Relaxed structures from a DFT study of the aqueous cleavage of the Ge-Si bond of Ge(OH)3-SiH3 (a cluster model of SiGe) by HF; 3 further explicit waters

They can include metastable forms and fragments. Learned potentials proposed many of the starting structures.

The reactants' complex (1 F, 1 Ge, 13 H, 6 O and 1 Si atoms, singlet), relaxed in B3LYP-D4 in a continuum of water:
22
pbc="F F F"
O 0.283 0.034 -1.662
Ge 1.598 -0.007 -0.381
O 1.531 1.577 0.458
O 1.015 -1.298 0.707
Si 3.783 -0.445 -1.246
F -1.007 2.061 1.222
O -3.137 -1.147 0.481
O -1.045 -0.449 2.297
O -1.95 0.966 -0.651
H 0.546 0.54 -2.449
H 0.618 1.801 0.769
H 0.271 -1.001 1.298
H 3.784 -1.816 -1.804
H 4.062 0.558 -2.3
H 4.746 -0.323 -0.128
H -1.025 0.505 2.061
H -3.055 -1.986 -0.002
H -4.079 -1.07 0.704
H -1.818 -0.789 1.8
H -1.537 1.519 0.237
H -1.135 0.593 -1.118
H -2.45 0.177 -0.293

The products' complex (1 F, 1 Ge, 13 H, 6 O and 1 Si atoms, singlet), relaxed in B3LYP-D4 in a continuum of water:
22
pbc="F F F"
O 0.456 -1.33 -2.14
Ge 0.858 0.419 -1.231
O 1.506 0.929 -2.817
O 1.824 -0.582 -0.111
Si 0.01 2.045 2.673
F 1.273 2.007 -0.397
O -1.844 -1.246 0.907
O -0.908 0.605 -0.923
O -0.608 -3.105 -0.616
H -0.102 -1.254 -2.932
H 1.817 1.848 -2.766
H 2.165 -0.033 0.613
H -0.602 2.015 4.027
H -1.054 2.294 1.671
H 0.661 0.741 2.408
H 0.063 -3.573 -0.096
H -2.812 -1.274 0.876
H 1.016 3.133 2.622
H -1.082 1.479 -0.535
H -1.584 -0.53 0.28
H -1.096 -2.53 0.031
H 0.045 -2.058 -1.545

An intermediate (1 F, 1 Ge, 13 H, 6 O and 1 Si atoms, singlet), relaxed in B3LYP-D4 in a continuum of water:
22
pbc="F F F"
O 0.703 -1.233 -0.889
Ge 1.094 -0.317 0.626
O -1.051 -0.945 1.128
O 0.464 1.377 0.558
Si 1.672 -1.444 2.653
F 2.757 0.213 0.043
O -2.844 -0.29 -0.731
O 0.11 2.599 -1.897
O -0.967 0.135 -2.639
H 1.518 -1.382 -1.395
H -1.389 -0.591 1.966
H -0.423 1.444 0.946
H 3.058 -1.076 3.02
H 0.715 -1.026 3.703
H 1.561 -2.897 2.389
H 0.97 2.792 -2.302
H -2.249 -0.058 -1.493
H -3.303 0.534 -0.504
H 0.324 2.211 -1.016
H -1.74 -0.695 0.44
H -0.349 -0.402 -2.091
H -0.629 1.052 -2.516

An intermediate (1 F, 1 Ge, 13 H, 6 O and 1 Si atoms, singlet), relaxed in B3LYP-D4 in a continuum of water:
22
pbc="F F F"
O 0.309 -1.145 1.009
Ge -0.42 -0.865 -0.662
O 1.008 0.352 -0.984
O -1.653 0.495 -0.69
Si -0.132 -2.4 -2.473
F -1.882 -2.032 -0.051
O 0.626 1.015 2.332
O -1.386 2.254 1.354
O 2.397 1.834 0.692
H -0.242 -1.797 1.474
H 0.962 0.718 -1.88
H -2.537 0.106 -0.59
H 0.898 -1.92 -3.429
H -1.426 -2.564 -3.181
H 0.292 -3.706 -1.908
H 1.95 1.276 -0.015
H 1.411 1.413 1.796
H -0.2 1.557 2.037
H -1.546 1.642 0.585
H -2.195 2.22 1.889
H 3.278 1.451 0.816
H 0.49 0.097 1.88

An intermediate (1 F, 1 Ge, 13 H, 6 O and 1 Si atoms, singlet), relaxed in B3LYP-D4 in a continuum of water:
22
pbc="F F F"
O 0.638 -0.981 -2.245
Ge 1.005 -1.227 -0.527
O -0.461 -1.8 0.296
O 1.691 0.253 0.105
Si 0.872 -0.018 3.154
F 2.182 -2.536 -0.443
O -2.605 -0.174 -0.523
O 0.392 2.474 -0.913
O -1.164 0.997 -2.265
H 0.448 -1.801 -2.732
H -0.384 -1.72 1.269
H 1.52 0.276 1.153
H -0.128 -1.178 3.181
H 1.757 -0.478 4.298
H 0.026 1.003 3.892
H 0.989 3.016 -1.453
H -1.81 0.589 -1.564
H -1.935 -0.783 -0.135
H 0.955 1.76 -0.525
H -2.887 0.401 0.207
H -0.536 0.248 -2.475
H -0.566 1.679 -1.753
